Relaxed structures from a DFT study of CCHC adsorbed on Si/Ti-terminated C54-TiSi2(131) (axes a < b < c)

They can include metastable forms and reference structures, such as a clean host or a free molecule. Learned potentials proposed many of the starting structures, and made any amorphous part.

A slab (C3HSi48Ti24), relaxed in rev-vdW-DF2 with the first 36 atoms held:
76
Lattice="11.2998 0 0 -0.3276 9.7828 0 0 0 22.5" pbc="T T F"
Ti 2.534 0.134 6.02
Si -0.004 1.211 6
Si 8.731 2.317 6.04
Ti 6.192 3.394 6.02
Si 3.653 4.472 6
Si 1.088 5.578 6.04
Ti 9.849 6.655 6.02
Si 7.311 7.733 6
Si 4.746 8.839 6.04
Si 6.667 0.95 6.576
Si 4.103 2.057 6.615
Ti 1.564 3.134 6.596
Si 10.325 4.211 6.576
Si 7.76 5.317 6.615
Ti 5.221 6.395 6.596
Si 2.682 7.472 6.576
Si 0.117 8.578 6.615
Ti 8.879 9.656 6.596
Si 4.083 0.167 8.302
Si 1.518 1.274 8.342
Ti 10.279 2.351 8.322
Si 7.74 3.428 8.302
Si 5.175 4.535 8.342
Ti 2.636 5.612 8.322
Si 0.098 6.689 8.302
Si 8.832 7.796 8.342
Ti 6.294 8.873 8.322
Si 8.189 1.013 8.918
Ti 5.651 2.09 8.898
Si 3.112 3.168 8.878
Si 0.547 4.274 8.918
Ti 9.308 5.351 8.898
Si 6.769 6.428 8.878
Si 4.204 7.535 8.918
Ti 1.666 8.612 8.898
Si 10.427 9.69 8.878
Si 0.523 2.361 10.585
Si 9.236 3.5 10.638
Si 4.172 5.646 10.616
Si 7.835 8.928 10.635
Si 5.598 0.247 10.679
Ti 3.051 1.309 10.657
Ti 6.694 4.584 10.662
Si 1.62 6.782 10.684
Ti 10.364 7.857 10.679
Si 7.192 2.136 11.166
Ti 2.084 4.303 11.244
Si 10.864 5.428 11.161
Ti 5.748 7.561 11.225
Si 3.243 8.662 11.194
Si 0.643 9.764 11.231
Ti 9.718 1.055 11.337
Si 4.593 3.259 11.289
Si 8.257 6.532 11.263
Ti 10.825 3.553 12.806
Si 8.266 4.54 12.788
Ti 7.166 0.287 12.898
Si 4.679 1.274 12.916
Si 2.024 2.393 12.889
Ti 3.17 6.804 12.89
Si 0.642 7.805 12.948
Si 5.656 5.731 12.995
Si 9.326 8.93 13.012
Ti 6.188 3.257 13.437
Si 3.673 4.3 13.477
Ti 9.89 6.33 13.543
Si 7.288 7.577 13.514
Si 4.774 8.648 13.539
Ti 2.219 9.764 13.46
Si 1.14 5.47 13.565
Si 0.003 0.941 13.697
Si 8.677 2.221 13.678
C 10.322 2.357 14.584
C 10.94 4.806 14.557
C 11.101 3.466 15.052
H 0.757 3.207 15.543

A slab (C3HSi48Ti24), relaxed in rev-vdW-DF2 with the first 36 atoms held:
76
Lattice="11.2998 0 0 -0.3276 9.7828 0 0 0 22.5" pbc="T T F"
Ti 2.534 0.134 6.02
Si -0.004 1.211 6
Si 8.731 2.317 6.04
Ti 6.192 3.394 6.02
Si 3.653 4.472 6
Si 1.088 5.578 6.04
Ti 9.849 6.655 6.02
Si 7.311 7.733 6
Si 4.746 8.839 6.04
Si 6.667 0.95 6.576
Si 4.103 2.057 6.615
Ti 1.564 3.134 6.596
Si 10.325 4.211 6.576
Si 7.76 5.317 6.615
Ti 5.221 6.395 6.596
Si 2.682 7.472 6.576
Si 0.117 8.578 6.615
Ti 8.879 9.656 6.596
Si 4.083 0.167 8.302
Si 1.518 1.274 8.342
Ti 10.279 2.351 8.322
Si 7.74 3.428 8.302
Si 5.175 4.535 8.342
Ti 2.636 5.612 8.322
Si 0.098 6.689 8.302
Si 8.832 7.796 8.342
Ti 6.294 8.873 8.322
Si 8.189 1.013 8.918
Ti 5.651 2.09 8.898
Si 3.112 3.168 8.878
Si 0.547 4.274 8.918
Ti 9.308 5.351 8.898
Si 6.769 6.428 8.878
Si 4.204 7.535 8.918
Ti 1.666 8.612 8.898
Si 10.427 9.69 8.878
Si 0.522 2.4 10.631
Si 4.178 5.622 10.604
Si 1.596 6.762 10.631
Si 7.836 8.907 10.61
Si 5.607 0.264 10.687
Ti 3.045 1.342 10.695
Si 9.251 3.506 10.669
Ti 6.702 4.572 10.659
Ti 10.352 7.843 10.666
Ti 9.73 1.042 11.219
Si 7.229 2.139 11.195
Si 4.634 3.231 11.243
Si 10.853 5.393 11.17
Ti 5.75 7.561 11.211
Si 3.232 8.693 11.172
Si 0.938 0.017 11.269
Ti 2.075 4.316 11.338
Si 8.252 6.518 11.286
Ti 3.119 6.837 12.832
Si 0.622 7.787 12.775
Ti 7.148 0.263 12.882
Ti 10.791 3.508 12.878
Si 8.334 4.523 12.89
Si 5.698 5.68 12.887
Si 4.659 1.256 12.951
Si 2.026 2.442 13.049
Si 9.311 8.998 12.995
Ti 9.838 6.51 13.438
Si -0.02 1.035 13.508
Si 8.746 2.097 13.542
Ti 6.203 3.246 13.461
Si 7.343 7.551 13.481
Ti 2.249 9.652 13.534
Si 4.883 8.6 13.572
Si 3.699 4.354 13.7
Si 0.985 5.38 13.676
C 2.658 5.658 14.596
C 3.484 8.096 14.598
C 2.692 7.023 15.071
H 1.738 7.33 15.549
